Relaxed structures from a DFT study of Nb on Ru's site at the basal ⟨a⟩ edge dislocation in Ru (P63/mmc)

They can include metastable forms and reference structures, such as a clean host or a free molecule. Learned potentials proposed many of the starting structures, and made any amorphous part.

The defect in the dipole's cell (NbRu743), relaxed in PBEsol with the first 498 atoms held:
744
Lattice="41.8698 0 0 0.0729 25.5336 2.3305 0 0 9.3219" pbc="T T T"
Ru 9.901 5.577 0.554
Ru 4.471 1.298 0.74
Ru 15.733 1.311 0.733
Ru 7.262 1.406 0.698
Ru 10.095 1.443 0.69
Ru 12.938 1.419 0.696
Ru 4.173 5.471 0.749
Ru 16.022 5.474 0.738
Ru 7.103 5.578 0.681
Ru 13.245 5.621 0.669
Ru 40.768 1.008 0.784
Ru 1.676 1.15 0.764
Ru 18.534 1.159 0.763
Ru 32.416 4.92 0.789
Ru 26.981 4.971 0.786
Ru 35.134 4.976 0.785
Ru 24.264 5.072 0.781
Ru 37.849 5.077 0.781
Ru 21.541 5.201 0.775
Ru 40.57 5.202 0.775
Ru 1.43 5.335 0.768
Ru 18.815 5.339 0.767
Ru 8.628 3.496 1.405
Ru 11.547 3.532 1.365
Ru 0.19 3.17 1.537
Ru 20.036 3.173 1.536
Ru 2.963 3.311 1.514
Ru 17.249 3.324 1.504
Ru 5.788 3.47 1.456
Ru 14.428 3.473 1.461
Ru 31.063 7.032 1.546
Ru 25.691 7.139 1.548
Ru 28.376 7.061 1.546
Ru 33.751 7.065 1.547
Ru 36.436 7.144 1.549
Ru 36.339 11.405 1.531
Ru 38.963 11.541 1.546
Ru 36.548 2.911 1.566
Ru 22.799 3.031 1.552
Ru 39.3 3.033 1.553
Ru 23.013 7.254 1.551
Ru 39.115 7.257 1.551
Ru 20.35 7.39 1.56
Ru 41.782 7.389 1.557
Ru 2.553 7.53 1.575
Ru 17.712 7.539 1.58
Ru 5.15 7.698 1.622
Ru 15.136 7.723 1.636
Ru 20.576 11.691 1.563
Ru 41.578 11.687 1.561
Ru 2.316 11.837 1.58
Ru 17.971 11.848 1.583
Ru 4.92 11.984 1.602
Ru 15.368 11.998 1.605
Ru 7.533 12.089 1.621
Ru 10.146 12.115 1.636
Ru 12.755 12.094 1.623
Ru 41.43 16 1.55
Ru 2.19 16.139 1.56
Ru 18.112 16.15 1.561
Ru 4.835 16.262 1.568
Ru 7.493 16.35 1.574
Ru 15.468 16.273 1.569
Ru 10.153 16.38 1.577
Ru 12.812 16.356 1.575
Ru 7.663 7.888 1.708
Ru 12.62 7.874 1.74
Ru 10.159 7.818 1.769
Ru 11.422 5.6 2.842
Ru 8.68 5.588 2.918
Ru 8.665 1.425 3.028
Ru 11.523 1.447 3.008
Ru 14.332 1.374 3.049
Ru 5.598 5.536 3.048
Ru 39.378 0.937 3.123
Ru 0.287 1.079 3.105
Ru 19.927 1.083 3.104
Ru 3.072 1.224 3.084
Ru 17.135 1.235 3.081
Ru 5.876 1.366 3.051
Ru 33.775 4.941 3.117
Ru 25.622 5.018 3.114
Ru 36.492 5.023 3.114
Ru 22.904 5.135 3.109
Ru 39.209 5.138 3.109
Ru 0.062 5.268 3.103
Ru 20.179 5.269 3.102
Ru 2.804 5.402 3.094
Ru 17.424 5.408 3.087
Ru 14.637 5.551 3.055
Ru 28.409 9.181 3.082
Ru 31.069 9.156 3.08
Ru 33.728 9.185 3.083
Ru 25.753 9.265 3.088
Ru 36.386 9.271 3.089
Ru 23.11 9.389 3.096
Ru 39.031 9.393 3.096
Ru 20.483 9.535 3.108
Ru 41.662 9.532 3.106
Ru 2.405 9.682 3.123
Ru 17.877 9.694 3.126
Ru 38.906 13.695 3.076
Ru 20.646 13.848 3.094
Ru 41.514 13.845 3.095
Ru 2.259 13.991 3.11
Ru 18.035 14.002 3.112
Ru 4.883 14.128 3.126
Ru 15.413 14.139 3.127
Ru 7.516 14.218 3.138
Ru 12.781 14.225 3.141
Ru 10.149 14.255 3.145
Ru 41.309 18.143 3.099
Ru 2.106 18.274 3.105
Ru 18.208 18.285 3.106
Ru 4.784 18.389 3.108
Ru 15.529 18.399 3.109
Ru 7.47 18.469 3.11
Ru 10.157 18.503 3.111
Ru 12.845 18.476 3.11
Ru 41.029 22.362 3.119
Ru 1.918 22.499 3.104
Ru 18.419 22.509 3.104
Ru 4.67 22.621 3.091
Ru 15.664 22.633 3.09
Ru 7.418 22.709 3.08
Ru 10.166 22.745 3.076
Ru 12.916 22.717 3.08
Ru 4.992 9.849 3.151
Ru 15.295 9.866 3.158
Ru 7.577 9.971 3.202
Ru 10.145 9.992 3.228
Ru 12.716 9.982 3.209
Ru 10.095 3.496 3.707
Ru 12.965 3.523 3.729
Ru 4.374 3.387 3.818
Ru 15.847 3.402 3.819
Ru 7.219 3.535 3.766
Ru 6.004 24.78 3.836
Ru 14.339 24.794 3.835
Ru 8.776 24.852 3.818
Ru 11.563 24.857 3.816
Ru 37.924 2.969 3.89
Ru 21.42 3.101 3.875
Ru 40.679 3.101 3.876
Ru 1.574 3.241 3.858
Ru 18.645 3.248 3.851
Ru 29.719 7.038 3.877
Ru 32.407 7.041 3.877
Ru 27.032 7.095 3.877
Ru 35.094 7.098 3.878
Ru 24.351 7.192 3.88
Ru 37.776 7.198 3.88
Ru 21.679 7.32 3.885
Ru 40.451 7.322 3.884
Ru 1.236 7.458 3.894
Ru 19.028 7.463 3.896
Ru 3.858 7.61 3.922
Ru 16.419 7.627 3.931
Ru 37.652 11.47 3.869
Ru 21.881 11.614 3.884
Ru 40.271 11.614 3.884
Ru 1.012 11.762 3.901
Ru 19.273 11.769 3.903
Ru 3.618 11.914 3.922
Ru 16.671 11.926 3.925
Ru 6.225 12.043 3.942
Ru 14.065 12.057 3.946
Ru 40.121 15.926 3.873
Ru 0.873 16.07 3.886
Ru 19.427 16.079 3.886
Ru 3.511 16.205 3.895
Ru 16.792 16.215 3.895
Ru 6.163 16.311 3.901
Ru 14.141 16.321 3.902
Ru 8.823 16.374 3.906
Ru 11.482 16.376 3.906
Ru 0.649 20.329 3.881
Ru 3.369 20.455 3.876
Ru 16.955 20.466 3.876
Ru 6.086 20.557 3.871
Ru 8.803 20.618 3.868
Ru 11.521 20.618 3.868
Ru 14.239 20.567 3.871
Ru 39.541 24.381 3.892
Ru 0.451 24.524 3.873
Ru 19.899 24.53 3.872
Ru 3.228 24.663 3.855
Ru 17.116 24.674 3.852
Ru 6.408 7.809 3.983
Ru 13.884 7.835 4.021
Ru 8.841 12.116 3.961
Ru 11.449 12.112 3.962
Ru 8.9 7.882 4.086
Ru 11.399 7.853 4.086
Ru 10.269 5.571 5.209
Ru 13.051 5.58 5.301
Ru 40.768 1.008 5.445
Ru 1.677 1.151 5.426
Ru 18.533 1.158 5.423
Ru 4.471 1.296 5.399
Ru 15.732 1.314 5.398
Ru 7.263 1.408 5.362
Ru 10.099 1.441 5.35
Ru 12.938 1.415 5.354
Ru 32.417 4.917 5.449
Ru 26.981 4.971 5.446
Ru 35.133 4.976 5.447
Ru 24.264 5.072 5.442
Ru 37.85 5.078 5.442
Ru 21.542 5.2 5.436
Ru 40.57 5.203 5.437
Ru 1.424 5.335 5.429
Ru 18.805 5.34 5.428
Ru 4.2 5.466 5.408
Ru 16.055 5.485 5.403
Ru 6.974 5.611 5.356
Ru 27.08 9.217 5.416
Ru 29.738 9.161 5.411
Ru 32.398 9.161 5.412
Ru 35.058 9.222 5.416
Ru 24.429 9.324 5.422
Ru 37.711 9.328 5.423
Ru 21.794 9.461 5.431
Ru 40.349 9.462 5.431
Ru 1.101 9.605 5.444
Ru 19.177 9.613 5.447
Ru 40.21 13.77 5.416
Ru 0.951 13.918 5.433
Ru 19.341 13.926 5.434
Ru 3.57 14.062 5.449
Ru 0.77 18.21 5.434
Ru 3.444 18.335 5.437
Ru 16.87 18.346 5.438
Ru 6.126 18.435 5.439
Ru 14.188 18.442 5.44
Ru 8.813 18.493 5.441
Ru 11.502 18.498 5.441
Ru 0.54 22.431 5.442
Ru 3.295 22.563 5.428
Ru 17.041 22.574 5.428
Ru 6.044 22.671 5.416
Ru 8.793 22.734 5.408
Ru 11.54 22.739 5.406
Ru 14.29 22.681 5.415
Ru 3.703 9.761 5.466
Ru 16.585 9.782 5.469
Ru 6.28 9.925 5.505
Ru 14.003 9.938 5.516
Ru 16.725 14.076 5.45
Ru 6.198 14.183 5.463
Ru 8.833 14.246 5.474
Ru 14.098 14.19 5.466
Ru 11.465 14.251 5.474
Ru 8.864 9.995 5.552
Ru 11.425 9.997 5.553
Ru 8.654 3.524 6.037
Ru 5.778 3.46 6.131
Ru 11.563 3.492 6.06
Ru 14.411 3.491 6.104
Ru 10.173 24.868 6.145
Ru 36.549 2.911 6.227
Ru 22.8 3.03 6.213
Ru 39.301 3.033 6.214
Ru 0.189 3.17 6.199
Ru 20.034 3.174 6.195
Ru 2.968 3.313 6.171
Ru 17.253 3.323 6.17
Ru 31.063 7.032 6.207
Ru 25.691 7.139 6.209
Ru 28.375 7.061 6.207
Ru 33.75 7.065 6.208
Ru 36.436 7.144 6.209
Ru 23.013 7.254 6.212
Ru 39.115 7.258 6.212
Ru 20.35 7.39 6.219
Ru 41.782 7.389 6.219
Ru 2.556 7.528 6.234
Ru 17.717 7.541 6.242
Ru 36.338 11.404 6.192
Ru 38.963 11.541 6.207
Ru 20.576 11.691 6.224
Ru 41.578 11.687 6.222
Ru 2.316 11.837 6.241
Ru 17.971 11.849 6.244
Ru 41.43 15.999 6.211
Ru 2.19 16.139 6.221
Ru 18.112 16.15 6.222
Ru 4.835 16.262 6.229
Ru 7.493 16.349 6.235
Ru 15.468 16.273 6.23
Ru 10.152 16.38 6.238
Ru 12.812 16.356 6.235
Ru 41.158 20.264 6.215
Ru 2.01 20.394 6.209
Ru 18.316 20.404 6.209
Ru 4.727 20.509 6.204
Ru 15.597 20.52 6.204
Ru 7.445 20.594 6.2
Ru 10.162 20.626 6.198
Ru 12.879 20.6 6.2
Ru 40.931 24.453 6.213
Ru 1.84 24.595 6.194
Ru 18.507 24.604 6.193
Ru 4.617 24.726 6.174
Ru 15.727 24.736 6.174
Ru 7.388 24.823 6.159
Ru 12.949 24.831 6.153
Ru 5.148 7.696 6.282
Ru 15.139 7.734 6.302
Ru 4.92 11.984 6.263
Ru 15.369 11.998 6.266
Ru 7.533 12.088 6.28
Ru 10.145 12.115 6.297
Ru 12.755 12.094 6.286
Ru 10.139 7.82 6.431
Ru 7.669 7.877 6.381
Ru 12.633 7.89 6.387
Ru 8.727 5.606 7.514
Ru 11.46 5.591 7.553
Ru 3.073 1.223 7.745
Ru 17.135 1.237 7.741
Ru 5.872 1.363 7.715
Ru 8.673 1.441 7.674
Ru 11.529 1.432 7.689
Ru 14.325 1.382 7.705
Ru 5.578 5.539 7.727
Ru 14.614 5.551 7.693
Ru 28.409 9.181 7.743
Ru 31.068 9.156 7.74
Ru 33.728 9.184 7.744
Ru 25.753 9.266 7.749
Ru 38.906 13.695 7.737
Ru 7.418 22.709 7.742
Ru 10.167 22.744 7.737
Ru 12.915 22.716 7.74
Ru 39.378 0.937 7.785
Ru 0.286 1.079 7.766
Ru 19.926 1.083 7.765
Ru 33.775 4.941 7.779
Ru 25.622 5.018 7.775
Ru 36.492 5.023 7.775
Ru 22.904 5.135 7.77
Ru 39.209 5.138 7.77
Ru 0.06 5.268 7.764
Ru 20.178 5.269 7.763
Ru 2.807 5.401 7.752
Ru 17.427 5.41 7.752
Ru 36.386 9.271 7.75
Ru 23.109 9.389 7.757
Ru 39.031 9.393 7.757
Ru 20.483 9.535 7.768
Ru 41.662 9.532 7.768
Ru 2.405 9.682 7.783
Ru 17.878 9.694 7.788
Ru 4.992 9.846 7.812
Ru 15.296 9.871 7.82
Ru 20.646 13.849 7.755
Ru 41.515 13.844 7.756
Ru 2.259 13.991 7.771
Ru 18.035 14.002 7.772
Ru 4.883 14.127 7.786
Ru 15.413 14.14 7.789
Ru 7.516 14.219 7.8
Ru 12.781 14.225 7.801
Ru 10.149 14.255 7.806
Ru 41.309 18.143 7.761
Ru 2.105 18.275 7.767
Ru 18.207 18.285 7.767
Ru 4.785 18.389 7.769
Ru 15.53 18.399 7.77
Ru 7.469 18.47 7.771
Ru 10.158 18.503 7.772
Ru 12.845 18.476 7.771
Ru 41.028 22.362 7.781
Ru 1.919 22.499 7.765
Ru 18.419 22.508 7.765
Ru 4.671 22.622 7.751
Ru 15.664 22.633 7.752
Ru 7.572 9.978 7.861
Ru 10.147 9.992 7.889
Ru 12.711 9.979 7.872
Ru 7.233 3.523 8.403
Ru 10.09 3.501 8.373
Ru 12.978 3.547 8.415
Ru 21.419 3.101 8.536
Ru 40.678 3.101 8.538
Ru 1.576 3.241 8.517
Ru 18.647 3.249 8.515
Ru 4.365 3.387 8.488
Ru 15.836 3.402 8.469
Ru 29.719 7.039 8.538
Ru 32.407 7.04 8.538
Ru 27.032 7.094 8.539
Ru 35.094 7.1 8.539
Ru 24.351 7.193 8.541
Ru 37.776 7.197 8.541
Ru 21.679 7.32 8.545
Ru 40.451 7.322 8.545
Ru 37.652 11.469 8.53
Ru 21.881 11.613 8.545
Ru 40.271 11.614 8.545
Ru 40.12 15.926 8.534
Ru 0.873 16.071 8.547
Ru 19.428 16.078 8.547
Ru 0.649 20.33 8.542
Ru 3.37 20.455 8.537
Ru 16.956 20.466 8.537
Ru 6.086 20.557 8.532
Ru 8.803 20.615 8.529
Ru 11.521 20.622 8.529
Ru 14.238 20.566 8.532
Ru 0.45 24.524 8.534
Ru 19.899 24.531 8.533
Ru 3.229 24.663 8.515
Ru 17.116 24.675 8.513
Ru 6.003 24.781 8.498
Ru 8.778 24.85 8.479
Ru 14.338 24.793 8.495
Ru 11.565 24.858 8.479
Ru 37.923 2.969 8.551
Ru 1.237 7.458 8.554
Ru 19.03 7.463 8.559
Ru 3.858 7.607 8.583
Ru 16.42 7.631 8.595
Ru 1.012 11.762 8.562
Ru 19.273 11.769 8.564
Ru 3.618 11.912 8.583
Ru 16.671 11.928 8.587
Ru 6.224 12.047 8.604
Ru 8.841 12.112 8.62
Ru 11.449 12.118 8.625
Ru 14.064 12.053 8.607
Ru 3.511 16.204 8.556
Ru 16.792 16.216 8.557
Ru 6.163 16.312 8.562
Ru 14.141 16.32 8.564
Ru 8.823 16.373 8.567
Ru 11.483 16.377 8.567
Ru 39.541 24.382 8.554
Ru 6.411 7.811 8.66
Ru 13.888 7.837 8.66
Ru 8.905 7.877 8.739
Ru 11.405 7.865 8.753
Ru 27.08 9.218 10.076
Ru 29.738 9.159 10.072
Ru 32.398 9.162 10.073
Ru 35.058 9.221 10.077
Ru 24.429 9.323 10.083
Ru 37.71 9.328 10.084
Ru 21.794 9.461 10.093
Ru 40.349 9.461 10.092
Ru 1.102 9.605 10.105
Ru 19.177 9.613 10.107
Ru 3.701 9.763 10.126
Ru 16.581 9.779 10.133
Ru 40.21 13.77 10.077
Ru 0.951 13.918 10.094
Ru 19.341 13.926 10.095
Ru 3.57 14.063 10.11
Ru 16.725 14.075 10.112
Ru 6.198 14.181 10.124
Ru 8.833 14.248 10.134
Ru 11.465 14.249 10.136
Ru 14.098 14.192 10.126
Ru 0.77 18.21 10.094
Ru 3.444 18.335 10.098
Ru 16.87 18.346 10.099
Ru 6.126 18.434 10.101
Ru 14.188 18.444 10.101
Ru 8.813 18.495 10.102
Ru 11.502 18.497 10.102
Ru 0.54 22.431 10.102
Ru 3.295 22.563 10.089
Ru 17.041 22.575 10.089
Ru 6.044 22.671 10.077
Ru 8.793 22.735 10.068
Ru 11.541 22.739 10.069
Ru 14.289 22.68 10.076
Ru 6.283 9.923 10.167
Ru 14.004 9.938 10.177
Ru 8.863 10.001 10.21
Ru 11.424 9.991 10.218
Ru 4.617 24.724 10.837
Ru 15.725 24.739 10.833
Ru 7.392 24.823 10.816
Ru 12.953 24.833 10.817
Ru 10.167 24.869 10.807
Ru 41.159 20.264 10.876
Ru 2.01 20.394 10.87
Ru 18.316 20.404 10.87
Ru 4.728 20.509 10.865
Ru 15.597 20.52 10.865
Ru 7.445 20.593 10.861
Ru 10.162 20.626 10.859
Ru 12.88 20.6 10.861
Ru 40.932 24.453 10.874
Ru 1.84 24.595 10.855
Ru 18.506 24.604 10.854
Ru 26.893 0.729 0.813
Ru 29.663 0.65 0.822
Ru 32.446 0.675 0.821
Ru 35.223 0.761 0.812
Ru 24.105 0.864 0.799
Ru 37.997 0.876 0.799
Ru 21.319 1.01 0.782
Ru 29.698 4.912 0.784
Ru 28.436 11.304 1.521
Ru 31.071 11.273 1.518
Ru 33.708 11.312 1.524
Ru 25.805 11.395 1.533
Ru 23.184 11.536 1.548
Ru 28.493 15.54 1.47
Ru 31.064 15.513 1.459
Ru 33.64 15.563 1.488
Ru 25.917 15.668 1.51
Ru 36.216 15.705 1.52
Ru 23.338 15.845 1.538
Ru 38.811 15.854 1.538
Ru 28.308 2.806 1.57
Ru 31.053 2.78 1.572
Ru 33.799 2.826 1.569
Ru 25.56 2.9 1.562
Ru 20.735 16.004 1.551
Ru 31.021 17.629 2.941
Ru 28.457 13.428 3.045
Ru 31.072 13.399 3.037
Ru 33.688 13.445 3.05
Ru 28.577 17.611 2.987
Ru 33.525 17.671 2.999
Ru 26.071 17.818 3.027
Ru 28.283 0.679 3.149
Ru 33.836 0.715 3.147
Ru 25.499 0.792 3.137
Ru 36.61 0.817 3.136
Ru 22.713 0.937 3.121
Ru 28.341 4.932 3.115
Ru 31.056 4.904 3.116
Ru 25.845 13.533 3.058
Ru 36.298 13.556 3.062
Ru 23.247 13.69 3.078
Ru 36.051 17.858 3.06
Ru 23.496 18 3.084
Ru 38.662 18.003 3.088
Ru 20.867 18.149 3.098
Ru 23.956 22.219 3.138
Ru 38.273 22.226 3.134
Ru 21.179 22.369 3.118
Ru 31.053 0.651 3.154
Ru 32.648 21.997 3.205
Ru 26.784 22.056 3.182
Ru 35.482 22.094 3.171
Ru 29.703 21.934 3.268
Ru 29.786 15.507 3.793
Ru 32.35 15.519 3.799
Ru 27.201 15.576 3.82
Ru 34.929 15.624 3.838
Ru 26.936 2.846 3.896
Ru 29.681 2.784 3.903
Ru 32.425 2.796 3.903
Ru 35.176 2.867 3.897
Ru 24.182 2.962 3.887
Ru 27.119 11.339 3.858
Ru 29.754 11.281 3.851
Ru 32.389 11.284 3.851
Ru 35.024 11.355 3.86
Ru 24.493 11.462 3.87
Ru 24.63 15.758 3.858
Ru 37.512 15.78 3.861
Ru 22.039 15.926 3.875
Ru 25.155 20.061 3.904
Ru 37.071 20.069 3.902
Ru 22.394 20.201 3.889
Ru 39.802 20.195 3.889
Ru 19.674 20.339 3.882
Ru 28.298 24.086 3.942
Ru 31.149 24.074 3.933
Ru 33.973 24.131 3.93
Ru 25.486 24.224 3.907
Ru 36.768 24.252 3.908
Ru 22.684 24.383 3.888
Ru 27.902 19.877 3.979
Ru 34.246 19.964 3.956
Ru 31.474 19.887 4.067
Ru 32.277 17.619 5.278
Ru 27.313 17.685 5.32
Ru 29.785 17.671 5.261
Ru 21.318 1.011 5.443
Ru 29.699 4.911 5.447
Ru 29.765 13.405 5.372
Ru 32.38 13.414 5.375
Ru 27.149 13.472 5.384
Ru 34.994 13.494 5.387
Ru 24.545 13.608 5.398
Ru 37.6 13.625 5.401
Ru 21.946 13.77 5.417
Ru 34.777 17.76 5.36
Ru 24.788 17.913 5.395
Ru 37.353 17.933 5.406
Ru 22.183 18.077 5.423
Ru 39.982 18.072 5.427
Ru 19.538 18.218 5.433
Ru 19.795 22.44 5.441
Ru 26.889 0.729 5.468
Ru 29.667 0.657 5.483
Ru 32.444 0.676 5.483
Ru 35.224 0.765 5.47
Ru 24.106 0.864 5.458
Ru 37.998 0.877 5.46
Ru 34.067 22.037 5.528
Ru 25.359 22.143 5.484
Ru 36.884 22.16 5.477
Ru 22.566 22.294 5.458
Ru 39.656 22.294 5.456
Ru 28.265 21.932 5.557
Ru 31.197 21.992 5.552
Ru 28.494 15.54 6.126
Ru 31.063 15.516 6.118
Ru 28.308 2.806 6.231
Ru 31.053 2.78 6.234
Ru 33.8 2.826 6.231
Ru 25.561 2.901 6.222
Ru 28.436 11.306 6.184
Ru 31.071 11.274 6.18
Ru 33.707 11.313 6.185
Ru 25.805 11.396 6.195
Ru 23.184 11.536 6.208
Ru 33.639 15.559 6.153
Ru 25.912 15.663 6.177
Ru 36.219 15.702 6.181
Ru 23.337 15.845 6.197
Ru 38.811 15.854 6.2
Ru 20.734 16.004 6.213
Ru 35.695 20.006 6.245
Ru 23.776 20.132 6.223
Ru 38.433 20.132 6.224
Ru 21.03 20.271 6.215
Ru 26.907 24.137 6.247
Ru 35.374 24.191 6.248
Ru 24.082 24.306 6.228
Ru 38.159 24.319 6.229
Ru 21.291 24.458 6.21
Ru 26.516 19.975 6.262
Ru 32.73 19.957 6.339
Ru 29.719 24.048 6.281
Ru 32.565 24.096 6.266
Ru 29.975 19.896 6.438
Ru 28.584 17.646 7.589
Ru 31.021 17.64 7.601
Ru 28.457 13.434 7.706
Ru 31.071 13.408 7.7
Ru 33.687 13.443 7.711
Ru 25.847 13.539 7.722
Ru 36.297 13.558 7.724
Ru 23.247 13.689 7.738
Ru 33.525 17.672 7.652
Ru 26.068 17.818 7.708
Ru 36.052 17.861 7.722
Ru 23.499 17.999 7.743
Ru 31.053 0.649 7.815
Ru 28.281 0.677 7.808
Ru 33.837 0.718 7.809
Ru 25.496 0.797 7.796
Ru 36.611 0.818 7.797
Ru 22.712 0.938 7.782
Ru 28.342 4.93 7.777
Ru 31.056 4.906 7.778
Ru 38.661 18.003 7.75
Ru 20.866 18.149 7.759
Ru 26.78 22.059 7.835
Ru 35.486 22.093 7.825
Ru 23.959 22.22 7.803
Ru 38.272 22.227 7.796
Ru 21.178 22.369 7.778
Ru 29.706 21.937 7.929
Ru 32.647 22.031 7.884
Ru 29.779 15.516 8.448
Ru 24.181 2.962 8.548
Ru 27.12 11.343 8.518
Ru 29.754 11.281 8.51
Ru 32.389 11.286 8.512
Ru 35.024 11.356 8.521
Ru 24.493 11.462 8.531
Ru 32.352 15.522 8.466
Ru 27.206 15.597 8.483
Ru 34.927 15.631 8.5
Ru 24.631 15.759 8.519
Ru 37.512 15.779 8.523
Ru 22.04 15.927 8.536
Ru 22.393 20.201 8.549
Ru 39.801 20.195 8.55
Ru 19.674 20.339 8.543
Ru 22.684 24.384 8.549
Ru 26.936 2.847 8.559
Ru 29.681 2.777 8.565
Ru 32.425 2.796 8.564
Ru 35.176 2.866 8.559
Ru 27.92 19.878 8.591
Ru 34.248 19.97 8.596
Ru 25.164 20.065 8.57
Ru 37.072 20.071 8.565
Ru 28.311 24.097 8.587
Ru 31.128 24.059 8.604
Ru 33.982 24.146 8.59
Ru 25.484 24.229 8.567
Ru 36.767 24.254 8.568
Ru 31.471 19.893 8.684
Ru 32.258 17.644 9.947
Ru 29.801 17.661 9.887
Ru 29.765 13.406 10.032
Ru 32.38 13.414 10.037
Ru 27.15 13.473 10.044
Ru 34.994 13.495 10.047
Ru 27.327 17.704 10.009
Ru 34.774 17.773 10.018
Ru 24.546 13.609 10.06
Ru 37.599 13.626 10.063
Ru 21.946 13.769 10.077
Ru 24.795 17.916 10.053
Ru 37.35 17.936 10.069
Ru 22.182 18.076 10.083
Ru 39.98 18.072 10.088
Ru 19.539 18.218 10.095
Ru 25.367 22.147 10.149
Ru 36.886 22.16 10.141
Ru 22.561 22.295 10.117
Ru 39.656 22.294 10.117
Ru 19.797 22.44 10.103
Ru 28.202 21.986 10.183
Ru 31.222 21.968 10.231
Ru 34.075 22.051 10.178
Ru 26.556 19.99 10.924
Ru 35.673 20.016 10.906
Ru 23.763 20.131 10.883
Ru 38.441 20.132 10.886
Ru 21.035 20.271 10.876
Ru 29.72 24.034 10.944
Ru 32.57 24.101 10.932
Ru 26.895 24.16 10.917
Ru 35.376 24.193 10.911
Ru 24.079 24.307 10.888
Ru 38.159 24.318 10.89
Ru 21.291 24.458 10.871
Ru 32.895 19.911 10.993
Nb 29.657 19.929 11.063
